Crystal record: PdTl2Br4Cl2 (I4/mmm)

This crystal was derived from PdTl2Cl6 (Fm-3m; itself a constructed crystal) by replacing 66.7% of the Cl by Br in an ordered pattern.

We optimised the atoms and lattice with plane-wave HSE06 in VASP, keeping the symmetry. For comparison we relaxed it with r2SCAN (VASP) and the machine-learned potential PET-MAD-S 1.6.

Computing times, on virtual CPUs of a shared Intel Xeon server
Method | k-points | One run
HSE06 (VASP) | 3×3×3 | not given
r2SCAN (VASP) | 4×4×4 | not given
TASK (GPAW) | 4×4×4 | 4.6 min on 2 CPUs
mTASK (VASP) | 4×4×4 | not given
HSE12 (VASP) | 3×3×3 | not given
PET-MAD-S 1.6 | n/a | under 1 s on 1 CPU
One run is the wall time to compute the 9-atom cell from scratch, at fixed geometry with those k-points, plus any analysis of its bands, orbitals and charges, which differs between methods. Semilocal runs correct the energies, forces and stresses of HSE06 (VASP) for a coarse k-mesh, and a single run's time leaves them out.

Spin-orbit coupling is left out of the properties listed below, though the crystal holds Tl. The formation energy's elemental references include the Br2 molecule.

Property | Method and value
Band gap (eV) | HSE06 gives 1.51, r2SCAN gives 0.59
Formation energy (eV/atom) | HSE06 gives −0.711, r2SCAN gives −0.832, PET-MAD-S 1.6 gives −0.847
Volume per atom (Å³) | HSE06 gives 30.27, r2SCAN gives 28.96, PET-MAD-S 1.6 gives 28.86
Bulk modulus (GPa) | PET-MAD-S 1.6 gives 18
Harmonic-mean electron mass (m_e) | r2SCAN gives 0.466

In HSE06 the gap is indirect; the valence edge is mainly Br p. mTASK in the program VASP disagrees on the harmonic-mean electron mass, giving 0.783 m_e. LDA in the program Quantum ESPRESSO disagrees on the volume per atom, giving 25.53 Å³.

At 0 K, PBEsol in the program GPAW finds it unstable, with imaginary vibration at the zone centre (down to 29i cm⁻¹).

The crystal is tetragonal (I4/mmm). Its primitive cell in extended XYZ format, in Å:
9
Lattice="0 5.1738 5.1738 5.0886 0 5.1738 5.0886 5.1738 0" pbc="T T T"
Cl 2.313 5.174 5.174
Cl 7.865 5.174 5.174
Br 5.089 2.463 5.174
Br 5.089 7.884 5.174
Br 5.089 5.174 2.463
Br 5.089 5.174 7.884
Pd 0 0 0
Tl 2.544 2.587 2.587
Tl 7.633 7.761 7.761

Pd has 4 Br at 2.46 and 2 Cl at 2.31 Å.